Relaxed structures from a DFT study of the etch step (*O)2SiF2 + PF3(g) → (*O)SiF3 + *OPF2 (PF3 breaking the Si-O back bond) on α-quartz SiO2(0001) with 9.7 geminal silanols per nm²

They can include metastable forms, forms that only their symmetry keeps from distorting, and reference structures, such as a clean host or a free molecule. Many lattices were held, and may come from another functional. Learned potentials proposed many of the starting structures, and made any amorphous part.

A slab (5 F, 26 H, 82 O, 1 P and 35 Si atoms), relaxed in r2SCAN+rVV10 with the first 56 atoms held:
149
Lattice="12.8783 0 0 -6.4392 11.153 0 0 0 25" pbc="T T F"
O 4.898 0.035 6
H 0.004 0.703 6.009
O 0.299 1.628 6
H 8.283 2.296 6.009
O 8.578 3.221 6
H 3.683 3.89 6.009
O 3.978 4.815 6
H -0.916 5.483 6.009
O -0.621 6.408 6
H 7.363 7.076 6.009
O 7.658 8.001 6
H 2.764 8.669 6.009
O 3.058 9.595 6
H -1.836 10.263 6.009
H 6.634 0.006 6.192
H 2.035 1.599 6.192
H 10.314 3.192 6.192
H 5.714 4.786 6.192
H 1.115 6.379 6.192
H -3.484 7.972 6.192
H 4.794 9.565 6.192
O 7.541 0.274 6.441
O 2.942 1.867 6.441
O -1.658 3.46 6.441
O 6.621 5.053 6.441
O 2.022 6.647 6.441
O -2.578 8.24 6.441
O 5.701 9.833 6.441
Si 4.106 0.968 7.098
Si -0.493 2.562 7.098
Si 7.786 4.155 7.098
Si 3.187 5.748 7.098
Si -1.413 7.341 7.098
Si 6.866 8.935 7.098
Si 2.267 10.528 7.098
O 9.677 0.513 7.697
O 5.077 2.107 7.697
O 0.478 3.7 7.697
O 8.757 5.293 7.697
O 4.157 6.887 7.697
O -0.442 8.48 7.697
O -5.042 10.073 7.697
O -0.869 1.538 8.291
O 7.41 3.131 8.291
O 2.81 4.724 8.291
O -1.789 6.317 8.291
O 6.49 7.911 8.291
O 1.891 9.504 8.291
O -2.709 11.097 8.291
Si 10.744 0.739 8.89
Si 6.144 2.333 8.89
Si 1.545 3.926 8.89
Si -3.054 5.519 8.89
Si 5.225 7.113 8.89
Si 0.625 8.706 8.89
Si -3.974 10.299 8.89
O 6.641 0.912 9.469
O 2.032 2.514 9.499
O 10.296 4.103 9.494
O 5.7 5.691 9.479
O 1.086 7.287 9.496
O -3.497 8.882 9.487
O 4.793 10.47 9.468
O 10.051 1.569 10.088
O 5.472 3.16 10.102
O 0.852 4.763 10.089
O 9.142 6.366 10.095
O 4.537 7.944 10.091
O -0.061 9.54 10.091
O -4.65 11.132 10.097
Si 1.735 1.473 10.7
Si 10.008 3.061 10.699
Si 5.429 4.661 10.694
Si 0.811 6.252 10.708
Si -3.771 7.859 10.708
Si 4.487 9.444 10.677
Si -0.099 11.038 10.677
O 4.869 0.121 11.301
O 0.267 1.674 11.335
O 3.965 4.856 11.35
O 3.02 9.678 11.307
O 8.548 3.277 11.353
O -0.63 6.467 11.409
O 7.666 8.111 11.399
O 7.441 0.106 11.839
O -1.739 3.273 11.832
O 6.563 4.91 11.819
O 1.96 6.477 11.824
O -2.629 8.102 11.83
O 5.601 9.674 11.824
O 2.851 1.685 11.86
Si 4.181 1.004 12.46
Si -0.439 2.578 12.479
Si 7.863 4.219 12.48
Si 3.262 5.785 12.472
Si -1.353 7.397 12.523
Si 6.894 9.006 12.505
Si 2.334 10.591 12.454
O 9.811 0.557 12.957
O 5.225 2.085 13.026
O 0.635 3.679 12.968
O 8.949 5.295 12.987
O 4.327 6.874 12.985
O -4.988 10.173 13.043
O -0.298 8.502 13.051
O 3.78 0.057 13.723
O 1.945 9.695 13.744
O -0.843 1.696 13.77
O 7.403 3.369 13.775
O 2.816 4.921 13.768
O -1.826 6.581 13.83
O 6.471 8.14 13.794
Si -3.928 10.375 14.22
Si 10.755 0.825 14.259
Si 6.18 2.452 14.289
Si 1.547 4.048 14.251
Si -2.999 5.559 14.303
Si 5.244 7.207 14.286
Si 0.713 8.805 14.279
O -2.101 4.298 14.809
F -3.413 9.007 14.804
O 1.42 7.514 14.95
O 4.953 10.673 14.929
O 6.95 1.212 14.983
O 2.284 2.78 14.961
O 6.008 5.949 14.951
H 10.358 3.464 15.116
H 0.991 6.649 15.129
H 4.515 9.829 15.145
H 6.572 0.334 15.198
H -0.342 4.737 15.201
H 5.595 5.093 15.182
H 8.929 1.606 15.294
O 9.889 1.769 15.283
H 4.317 3.132 15.335
O 5.268 3.333 15.325
O 0.62 4.927 15.269
H 8.003 6.188 15.343
H 3.347 7.824 15.293
O 4.298 8.04 15.326
H 1.777 2.082 15.39
O -0.06 9.75 15.375
F -4.602 11.143 15.433
O 8.959 6.127 15.496
H -0.899 9.452 15.741
F -2.297 10.404 17.084
F 3.456 1.489 17.405
P 3.33 0.105 18.146
F 4.508 0.309 19.161

A slab (5 F, 26 H, 82 O, 1 P and 35 Si atoms), relaxed in r2SCAN+rVV10 with the first 56 atoms held:
149
Lattice="12.8783 0 0 -6.4392 11.153 0 0 0 25" pbc="T T F"
O 4.898 0.035 6
H 0.004 0.703 6.009
O 0.299 1.628 6
H 8.283 2.296 6.009
O 8.578 3.221 6
H 3.683 3.89 6.009
O 3.978 4.815 6
H -0.916 5.483 6.009
O -0.621 6.408 6
H 7.363 7.076 6.009
O 7.658 8.001 6
H 2.764 8.669 6.009
O 3.058 9.595 6
H -1.836 10.263 6.009
H 6.634 0.006 6.192
H 2.035 1.599 6.192
H 10.314 3.192 6.192
H 5.714 4.786 6.192
H 1.115 6.379 6.192
H -3.484 7.972 6.192
H 4.794 9.565 6.192
O 7.541 0.274 6.441
O 2.942 1.867 6.441
O -1.658 3.46 6.441
O 6.621 5.053 6.441
O 2.022 6.647 6.441
O -2.578 8.24 6.441
O 5.701 9.833 6.441
Si 4.106 0.968 7.098
Si -0.493 2.562 7.098
Si 7.786 4.155 7.098
Si 3.187 5.748 7.098
Si -1.413 7.341 7.098
Si 6.866 8.935 7.098
Si 2.267 10.528 7.098
O 9.677 0.513 7.697
O 5.077 2.107 7.697
O 0.478 3.7 7.697
O 8.757 5.293 7.697
O 4.157 6.887 7.697
O -0.442 8.48 7.697
O -5.042 10.073 7.697
O -0.869 1.538 8.291
O 7.41 3.131 8.291
O 2.81 4.724 8.291
O -1.789 6.317 8.291
O 6.49 7.911 8.291
O 1.891 9.504 8.291
O -2.709 11.097 8.291
Si 10.744 0.739 8.89
Si 6.144 2.333 8.89
Si 1.545 3.926 8.89
Si -3.054 5.519 8.89
Si 5.225 7.113 8.89
Si 0.625 8.706 8.89
Si -3.974 10.299 8.89
O 4.813 10.455 9.387
O 6.568 0.91 9.516
O 2.064 2.527 9.507
O 10.314 4.087 9.45
O 5.69 5.689 9.481
O -3.487 8.886 9.496
O 1.091 7.306 9.55
O 10.009 1.531 10.073
O 5.481 3.173 10.101
O 0.818 4.759 10.062
O 9.143 6.363 10.095
O 4.606 7.955 10.127
O -0.092 9.55 10.083
O -4.617 11.143 10.115
Si 9.954 3.041 10.628
Si 4.561 9.483 10.642
Si 1.769 1.488 10.71
Si 5.43 4.667 10.705
Si 0.777 6.227 10.723
Si -3.766 7.859 10.716
Si -0.119 11.026 10.731
O 8.47 3.305 11.191
O 0.289 1.702 11.315
O 3.104 9.702 11.285
O 3.959 4.83 11.353
O -0.678 6.438 11.392
O 7.654 8.129 11.368
O 4.911 0.1 11.52
O 5.728 9.862 11.705
O 7.489 0.087 11.822
O 11.032 3.191 11.805
O 6.564 4.942 11.835
O 2.883 1.704 11.879
O 1.893 6.355 11.888
O -2.635 8.076 11.855
Si -0.502 2.581 12.421
Si 7.91 4.24 12.389
Si 2.38 10.575 12.433
Si 3.183 5.627 12.524
Si -1.364 7.35 12.544
Si 6.863 9.021 12.466
Si 4.229 1.138 12.557
O 0.442 3.809 12.859
O 9.08 5.231 12.875
O 9.815 0.562 12.97
O 5.297 2.267 13.004
O -0.279 8.433 13.061
O 4.151 6.719 13.154
O -4.908 9.882 13.344
O 6.152 8.187 13.626
O -0.808 1.65 13.717
O 7.579 3.356 13.693
O 2.759 4.629 13.738
O 2.011 9.62 13.676
O -1.814 6.521 13.858
O 3.819 0.439 14.003
F -4.336 7.511 14.067
Si 10.795 0.783 14.248
Si 6.34 2.509 14.244
Si 1.339 4.017 14.184
Si -2.913 5.376 14.246
Si 5.128 7.19 14.346
Si 0.768 8.77 14.252
O -1.929 4.134 14.635
Si -4.357 8.999 14.584
O 7.017 1.199 14.886
H 0.855 1.971 14.878
O 1.61 2.579 14.888
O 5.011 10.62 14.87
O 6.067 6.057 15.006
O 1.458 7.508 14.979
F -2.845 9.217 14.961
H 6.68 0.294 15.078
H 10.524 3.358 15.062
H 1.023 6.632 15.126
H -0.374 4.855 15.223
O 0.589 5.053 15.196
H 5.76 5.153 15.23
H 4.563 9.81 15.177
H 9.014 1.602 15.323
O 9.981 1.709 15.325
O 0.044 9.786 15.308
O 5.612 3.465 15.361
H 3.275 7.836 15.389
O 4.234 8.022 15.427
P 3.611 1.036 15.478
H 8.156 5.887 15.465
O 9.053 5.541 15.569
H -0.857 9.6 15.597
H 4.785 3.113 15.725
F 2.263 0.287 15.834
F -5.195 9.044 15.901
F 4.527 0.049 16.327

A slab (5 F, 26 H, 82 O, 1 P and 35 Si atoms), relaxed in r2SCAN+rVV10 with the first 56 atoms held:
149
Lattice="12.8783 0 0 -6.4392 11.153 0 0 0 25" pbc="T T F"
O 4.898 0.035 6
H 0.004 0.703 6.009
O 0.299 1.628 6
H 8.283 2.296 6.009
O 8.578 3.221 6
H 3.683 3.89 6.009
O 3.978 4.815 6
H -0.916 5.483 6.009
O -0.621 6.408 6
H 7.363 7.076 6.009
O 7.658 8.001 6
H 2.764 8.669 6.009
O 3.058 9.595 6
H -1.836 10.263 6.009
H 6.634 0.006 6.192
H 2.035 1.599 6.192
H 10.314 3.192 6.192
H 5.714 4.786 6.192
H 1.115 6.379 6.192
H -3.484 7.972 6.192
H 4.794 9.565 6.192
O 7.541 0.274 6.441
O 2.942 1.867 6.441
O -1.658 3.46 6.441
O 6.621 5.053 6.441
O 2.022 6.647 6.441
O -2.578 8.24 6.441
O 5.701 9.833 6.441
Si 4.106 0.968 7.098
Si -0.493 2.562 7.098
Si 7.786 4.155 7.098
Si 3.187 5.748 7.098
Si -1.413 7.341 7.098
Si 6.866 8.935 7.098
Si 2.267 10.528 7.098
O 9.677 0.513 7.697
O 5.077 2.107 7.697
O 0.478 3.7 7.697
O 8.757 5.293 7.697
O 4.157 6.887 7.697
O -0.442 8.48 7.697
O -5.042 10.073 7.697
O -0.869 1.538 8.291
O 7.41 3.131 8.291
O 2.81 4.724 8.291
O -1.789 6.317 8.291
O 6.49 7.911 8.291
O 1.891 9.504 8.291
O -2.709 11.097 8.291
Si 10.744 0.739 8.89
Si 6.144 2.333 8.89
Si 1.545 3.926 8.89
Si -3.054 5.519 8.89
Si 5.225 7.113 8.89
Si 0.625 8.706 8.89
Si -3.974 10.299 8.89
O 6.638 0.913 9.47
O 2.031 2.511 9.493
O 10.297 4.102 9.494
O 5.698 5.69 9.479
O 1.083 7.287 9.501
O -3.49 8.882 9.48
O 4.787 10.47 9.471
O 10.052 1.569 10.088
O 5.471 3.16 10.102
O 0.852 4.76 10.09
O 9.145 6.365 10.096
O 4.544 7.945 10.096
O -0.06 9.54 10.09
O -4.648 11.13 10.1
Si 1.735 1.474 10.696
Si 10.01 3.062 10.7
Si 5.428 4.661 10.695
Si 0.808 6.248 10.71
Si -3.763 7.861 10.703
Si 4.495 9.446 10.686
Si -0.096 11.038 10.679
O 4.874 0.117 11.309
O 0.27 1.674 11.337
O 3.034 9.672 11.334
O 8.55 3.278 11.355
O 3.966 4.857 11.355
O -0.635 6.454 11.411
O 7.672 8.113 11.385
O 7.45 0.106 11.834
O 2.855 1.694 11.85
O -1.736 3.273 11.832
O 6.564 4.91 11.818
O 1.955 6.471 11.828
O -2.623 8.105 11.825
O 5.622 9.686 11.819
Si 4.185 1.018 12.455
Si -0.436 2.58 12.479
Si 7.865 4.222 12.479
Si 3.257 5.781 12.477
Si -1.35 7.396 12.52
Si 6.907 9.001 12.5
Si 2.337 10.597 12.466
O 9.813 0.567 12.965
O 5.234 2.104 13.005
O 0.636 3.681 12.971
O 8.951 5.3 12.982
O 4.315 6.874 12.995
O -0.281 8.493 13.036
O -4.958 10.143 13.059
O 3.779 0.097 13.734
O -0.838 1.701 13.773
O 7.408 3.376 13.779
O 2.816 4.915 13.773
O -1.834 6.599 13.836
O 6.473 8.117 13.768
O 1.934 9.72 13.766
Si -3.92 10.406 14.241
Si 10.763 0.83 14.265
Si 6.18 2.457 14.28
Si 1.54 4.053 14.26
Si -3.011 5.579 14.305
Si 5.248 7.202 14.285
Si 0.707 8.809 14.281
O -2.12 4.321 14.828
F -3.348 9.081 14.879
O 4.966 10.67 14.919
O 6.943 1.208 14.967
O 2.269 2.788 14.984
O 6.01 5.942 14.952
O 1.43 7.53 14.954
H 10.345 3.483 15.131
H 1 6.668 15.144
H 6.548 0.343 15.191
H -0.348 4.757 15.209
H 5.594 5.089 15.191
H 4.519 9.837 15.153
H 8.944 1.603 15.316
O 9.902 1.77 15.296
H 4.305 3.144 15.301
O 5.259 3.328 15.317
O 0.615 4.947 15.264
H 7.967 6.165 15.314
H 3.362 7.828 15.31
O 4.315 8.037 15.339
F 1.812 0.03 15.426
H 1.757 2.082 15.394
O -0.122 9.728 15.362
O 8.926 6.176 15.47
H -0.998 9.415 15.615
P 7.131 8.631 17.172
F -4.376 9.136 17.763
F 6.199 9.642 17.934
F 6.933 7.403 18.133

A slab (5 F, 26 H, 82 O, 1 P and 35 Si atoms), relaxed in r2SCAN+rVV10 with the first 56 atoms held:
149
Lattice="12.8783 0 0 -6.4392 11.153 0 0 0 25" pbc="T T F"
O 4.898 0.035 6
H 0.004 0.703 6.009
O 0.299 1.628 6
H 8.283 2.296 6.009
O 8.578 3.221 6
H 3.683 3.89 6.009
O 3.978 4.815 6
H -0.916 5.483 6.009
O -0.621 6.408 6
H 7.363 7.076 6.009
O 7.658 8.001 6
H 2.764 8.669 6.009
O 3.058 9.595 6
H -1.836 10.263 6.009
H 6.634 0.006 6.192
H 2.035 1.599 6.192
H 10.314 3.192 6.192
H 5.714 4.786 6.192
H 1.115 6.379 6.192
H -3.484 7.972 6.192
H 4.794 9.565 6.192
O 7.541 0.274 6.441
O 2.942 1.867 6.441
O -1.658 3.46 6.441
O 6.621 5.053 6.441
O 2.022 6.647 6.441
O -2.578 8.24 6.441
O 5.701 9.833 6.441
Si 4.106 0.968 7.098
Si -0.493 2.562 7.098
Si 7.786 4.155 7.098
Si 3.187 5.748 7.098
Si -1.413 7.341 7.098
Si 6.866 8.935 7.098
Si 2.267 10.528 7.098
O 9.677 0.513 7.697
O 5.077 2.107 7.697
O 0.478 3.7 7.697
O 8.757 5.293 7.697
O 4.157 6.887 7.697
O -0.442 8.48 7.697
O -5.042 10.073 7.697
O -0.869 1.538 8.291
O 7.41 3.131 8.291
O 2.81 4.724 8.291
O -1.789 6.317 8.291
O 6.49 7.911 8.291
O 1.891 9.504 8.291
O -2.709 11.097 8.291
Si 10.744 0.739 8.89
Si 6.144 2.333 8.89
Si 1.545 3.926 8.89
Si -3.054 5.519 8.89
Si 5.225 7.113 8.89
Si 0.625 8.706 8.89
Si -3.974 10.299 8.89
O 6.642 0.912 9.467
O 2.032 2.512 9.494
O 10.296 4.103 9.495
O 5.699 5.689 9.476
O 1.084 7.285 9.496
O -3.5 8.881 9.487
O 4.793 10.474 9.478
O 10.051 1.571 10.087
O 5.471 3.16 10.103
O 0.852 4.761 10.09
O 9.144 6.365 10.096
O 4.541 7.946 10.093
O -0.06 9.539 10.091
O -4.649 11.132 10.098
Si 1.734 1.474 10.696
Si 10.01 3.062 10.701
Si 5.429 4.661 10.693
Si 0.809 6.251 10.707
Si -3.77 7.858 10.709
Si 4.495 9.444 10.687
Si -0.096 11.038 10.675
O 4.87 0.119 11.293
O 0.268 1.674 11.335
O 3.029 9.676 11.324
O 8.551 3.277 11.36
O 3.966 4.857 11.351
O -0.631 6.463 11.411
O 7.668 8.101 11.404
O 7.444 0.106 11.835
O -1.734 3.276 11.832
O 6.566 4.913 11.814
O 1.959 6.477 11.823
O -2.626 8.104 11.828
O 5.614 9.669 11.831
O 2.852 1.692 11.852
Si 4.181 1.006 12.449
Si -0.436 2.579 12.479
Si 7.863 4.224 12.481
Si 3.262 5.79 12.47
Si -1.351 7.4 12.521
Si 6.902 8.992 12.517
Si 2.335 10.595 12.461
O 9.81 0.567 12.959
O 5.232 2.089 13.005
O 0.644 3.675 12.971
O 8.949 5.3 12.987
O 4.326 6.881 12.981
O -0.293 8.504 13.044
O -4.967 10.141 13.065
O 3.778 0.069 13.714
O -0.839 1.697 13.769
O 7.394 3.382 13.779
O 2.821 4.93 13.771
O -1.83 6.594 13.833
O 6.473 8.122 13.802
O 1.939 9.71 13.756
Si 10.758 0.828 14.26
Si 6.184 2.439 14.275
Si 1.55 4.058 14.254
Si -3.001 5.568 14.304
Si 5.236 7.203 14.29
Si 0.707 8.812 14.282
Si -3.937 10.423 14.251
O -2.101 4.308 14.81
O 6.976 1.204 14.95
O 1.425 7.526 14.949
F -3.405 9.113 14.945
O 4.954 10.67 14.919
O 2.297 2.802 14.975
O 5.991 5.934 14.95
H 10.362 3.473 15.119
H 0.993 6.665 15.139
H 4.511 9.833 15.15
H 6.581 0.346 15.205
H 4.279 3.139 15.217
H -0.341 4.748 15.201
H 5.57 5.091 15.198
H 8.938 1.61 15.3
O 9.898 1.774 15.287
H 1.804 2.047 15.318
O 5.238 3.267 15.334
O 0.621 4.942 15.262
H 7.998 6.191 15.343
H 3.339 7.825 15.293
O 4.292 8.034 15.33
F 1.785 0.107 15.388
O -0.093 9.741 15.373
O 8.956 6.141 15.491
H -0.985 9.477 15.623
F 4.44 0.543 16.601
P 4.473 1.524 17.854
F 6.032 1.588 18.008
F 4.203 0.426 18.946

A slab (5 F, 26 H, 82 O, 1 P and 35 Si atoms), relaxed in r2SCAN+rVV10 with the first 56 atoms held:
149
Lattice="12.8783 0 0 -6.4392 11.153 0 0 0 25" pbc="T T F"
O 4.898 0.035 6
H 0.004 0.703 6.009
O 0.299 1.628 6
H 8.283 2.296 6.009
O 8.578 3.221 6
H 3.683 3.89 6.009
O 3.978 4.815 6
H -0.916 5.483 6.009
O -0.621 6.408 6
H 7.363 7.076 6.009
O 7.658 8.001 6
H 2.764 8.669 6.009
O 3.058 9.595 6
H -1.836 10.263 6.009
H 6.634 0.006 6.192
H 2.035 1.599 6.192
H 10.314 3.192 6.192
H 5.714 4.786 6.192
H 1.115 6.379 6.192
H -3.484 7.972 6.192
H 4.794 9.565 6.192
O 7.541 0.274 6.441
O 2.942 1.867 6.441
O -1.658 3.46 6.441
O 6.621 5.053 6.441
O 2.022 6.647 6.441
O -2.578 8.24 6.441
O 5.701 9.833 6.441
Si 4.106 0.968 7.098
Si -0.493 2.562 7.098
Si 7.786 4.155 7.098
Si 3.187 5.748 7.098
Si -1.413 7.341 7.098
Si 6.866 8.935 7.098
Si 2.267 10.528 7.098
O 9.677 0.513 7.697
O 5.077 2.107 7.697
O 0.478 3.7 7.697
O 8.757 5.293 7.697
O 4.157 6.887 7.697
O -0.442 8.48 7.697
O -5.042 10.073 7.697
O -0.869 1.538 8.291
O 7.41 3.131 8.291
O 2.81 4.724 8.291
O -1.789 6.317 8.291
O 6.49 7.911 8.291
O 1.891 9.504 8.291
O -2.709 11.097 8.291
Si 10.744 0.739 8.89
Si 6.144 2.333 8.89
Si 1.545 3.926 8.89
Si -3.054 5.519 8.89
Si 5.225 7.113 8.89
Si 0.625 8.706 8.89
Si -3.974 10.299 8.89
O 6.633 0.915 9.478
O 2.018 2.508 9.497
O 10.307 4.107 9.5
O 5.699 5.691 9.479
O 1.097 7.293 9.504
O -3.48 8.878 9.463
O 4.788 10.471 9.478
O 10.053 1.57 10.087
O 5.466 3.17 10.101
O 0.866 4.768 10.096
O 9.133 6.358 10.089
O 4.541 7.943 10.096
O -0.075 9.538 10.082
O -4.645 11.125 10.104
Si 1.731 1.468 10.701
Si 10.015 3.061 10.699
Si 5.433 4.67 10.703
Si 0.825 6.259 10.718
Si -3.78 7.857 10.678
Si 4.478 9.443 10.685
Si -0.116 11.031 10.677
O 4.849 0.112 11.295
O 0.264 1.647 11.348
O 7.639 8.122 11.315
O 3.008 9.667 11.313
O 8.556 3.277 11.352
O 3.993 4.9 11.397
O -0.624 6.48 11.407
O 7.418 0.086 11.844
O -1.736 3.256 11.842
O 6.583 4.917 11.813
O 1.968 6.488 11.84
O -2.665 8.09 11.824
O 5.588 9.672 11.841
O 2.85 1.698 11.854
Si 4.177 1.011 12.452
Si -0.442 2.552 12.49
Si 7.874 4.221 12.479
Si 3.264 5.812 12.523
Si -1.366 7.416 12.505
Si 6.898 8.98 12.465
Si 2.3 10.556 12.464
O 9.766 0.542 12.96
O 5.24 2.08 13.008
O 0.636 3.633 12.998
O 8.963 5.294 12.984
O -0.354 8.566 13.011
O -4.966 10.131 13.014
O 4.297 6.91 13.091
O 3.762 0.087 13.728
O 6.529 8.075 13.734
O 1.912 9.658 13.749
O -0.873 1.655 13.774
O 7.417 3.358 13.766
O 2.801 4.905 13.78
O -1.821 6.603 13.823
Si -3.934 10.381 14.203
Si 10.677 0.859 14.254
Si 6.195 2.435 14.274
Si 1.547 4.025 14.279
Si -2.988 5.578 14.296
Si 5.33 7.157 14.328
Si 0.651 8.793 14.27
O -2.094 4.315 14.809
O 6.117 5.855 14.878
O 1.261 7.474 14.927
F -3.38 9.057 14.855
O 4.653 10.604 14.941
O 6.973 1.197 14.964
O 2.313 2.762 14.98
H 10.345 3.494 15.121
H 0.837 6.619 15.132
H 6.586 0.322 15.182
H -0.368 4.666 15.21
H 5.678 5.029 15.165
H 8.892 1.651 15.324
O 9.849 1.835 15.272
H 4.32 3.136 15.289
O 5.279 3.294 15.323
O 0.594 4.853 15.307
H 7.999 6.148 15.316
H 1.812 2.071 15.425
H 4.042 8.637 15.359
O -0.124 9.77 15.35
F -4.683 11.135 15.385
O 8.959 6.149 15.481
O 4.576 7.86 15.576
H -0.972 9.453 15.68
H 5.184 10.595 15.747
P 7.022 8.592 17.198
F 6.147 9.932 17.262
F -4.637 9.156 18.02
F 6.305 7.848 18.374

A slab (5 F, 26 H, 82 O, 1 P and 35 Si atoms), relaxed in r2SCAN+rVV10 with the first 56 atoms held:
149
Lattice="12.8783 0 0 -6.4392 11.153 0 0 0 25" pbc="T T F"
O 4.898 0.035 6
H 0.004 0.703 6.009
O 0.299 1.628 6
H 8.283 2.296 6.009
O 8.578 3.221 6
H 3.683 3.89 6.009
O 3.978 4.815 6
H -0.916 5.483 6.009
O -0.621 6.408 6
H 7.363 7.076 6.009
O 7.658 8.001 6
H 2.764 8.669 6.009
O 3.058 9.595 6
H -1.836 10.263 6.009
H 6.634 0.006 6.192
H 2.035 1.599 6.192
H 10.314 3.192 6.192
H 5.714 4.786 6.192
H 1.115 6.379 6.192
H -3.484 7.972 6.192
H 4.794 9.565 6.192
O 7.541 0.274 6.441
O 2.942 1.867 6.441
O -1.658 3.46 6.441
O 6.621 5.053 6.441
O 2.022 6.647 6.441
O -2.578 8.24 6.441
O 5.701 9.833 6.441
Si 4.106 0.968 7.098
Si -0.493 2.562 7.098
Si 7.786 4.155 7.098
Si 3.187 5.748 7.098
Si -1.413 7.341 7.098
Si 6.866 8.935 7.098
Si 2.267 10.528 7.098
O 9.677 0.513 7.697
O 5.077 2.107 7.697
O 0.478 3.7 7.697
O 8.757 5.293 7.697
O 4.157 6.887 7.697
O -0.442 8.48 7.697
O -5.042 10.073 7.697
O -0.869 1.538 8.291
O 7.41 3.131 8.291
O 2.81 4.724 8.291
O -1.789 6.317 8.291
O 6.49 7.911 8.291
O 1.891 9.504 8.291
O -2.709 11.097 8.291
Si 10.744 0.739 8.89
Si 6.144 2.333 8.89
Si 1.545 3.926 8.89
Si -3.054 5.519 8.89
Si 5.225 7.113 8.89
Si 0.625 8.706 8.89
Si -3.974 10.299 8.89
O 6.642 0.912 9.465
O 2.031 2.512 9.495
O 10.301 4.103 9.492
O 5.697 5.689 9.478
O 1.084 7.287 9.499
O -3.501 8.88 9.485
O 4.79 10.472 9.474
O 10.053 1.571 10.088
O 5.471 3.159 10.103
O 0.853 4.761 10.09
O 9.143 6.363 10.096
O 4.54 7.945 10.093
O -0.061 9.54 10.09
O -4.647 11.132 10.099
Si 1.736 1.474 10.698
Si 10.014 3.063 10.699
Si 5.428 4.66 10.695
Si 0.811 6.25 10.71
Si -3.772 7.857 10.707
Si 4.493 9.444 10.685
Si -0.095 11.039 10.675
O 4.874 0.123 11.301
O 0.271 1.672 11.34
O 3.03 9.674 11.327
O 8.554 3.282 11.353
O 3.966 4.853 11.355
O -0.631 6.46 11.413
O 7.665 8.096 11.399
O 7.449 0.109 11.832
O -1.731 3.276 11.832
O 6.565 4.912 11.816
O 1.96 6.474 11.827
O -2.627 8.106 11.824
O 5.616 9.673 11.825
O 2.856 1.695 11.853
Si 4.186 1.015 12.453
Si -0.435 2.578 12.482
Si 7.868 4.226 12.476
Si 3.263 5.786 12.475
Si -1.351 7.403 12.518
Si 6.902 8.994 12.509
Si 2.337 10.598 12.461
O 9.814 0.568 12.959
O 5.234 2.096 13.014
O 0.646 3.672 12.976
O 8.952 5.308 12.978
O 4.331 6.875 12.984
O -0.29 8.507 13.035
O -4.957 10.139 13.046
O 3.776 0.079 13.719
O -0.84 1.7 13.774
O 7.412 3.379 13.774
O 2.819 4.929 13.777
O -1.834 6.607 13.835
O 6.471 8.137 13.8
O 1.935 9.72 13.76
Si -3.943 10.431 14.242
Si 10.754 0.834 14.265
Si 6.185 2.461 14.281
Si 1.543 4.066 14.261
Si -3.007 5.58 14.301
Si 5.24 7.211 14.291
Si 0.702 8.82 14.278
O -2.108 4.321 14.811
O 4.945 10.681 14.937
O 6.956 1.22 14.972
O 2.266 2.811 15.011
O 6.002 5.955 14.963
O 1.42 7.538 14.952
F -3.411 9.132 14.958
H 10.355 3.485 15.115
H 0.988 6.674 15.136
H 4.508 9.836 15.149
H 6.558 0.358 15.207
H -0.353 4.77 15.193
H 5.593 5.094 15.187
H 8.93 1.621 15.296
O 9.89 1.786 15.283
H 1.75 2.049 15.303
H 4.315 3.155 15.302
O 5.268 3.344 15.311
O 0.609 4.967 15.252
H 7.984 6.193 15.335
H 3.337 7.835 15.286
O 4.289 8.047 15.322
F 1.754 0.115 15.364
O -0.116 9.746 15.359
O 8.943 6.158 15.481
H -1.024 9.492 15.563
F 4.346 0.459 16.608
P 3.763 0.86 18.032
F 4.464 2.257 18.142
F 4.788 0.037 18.888
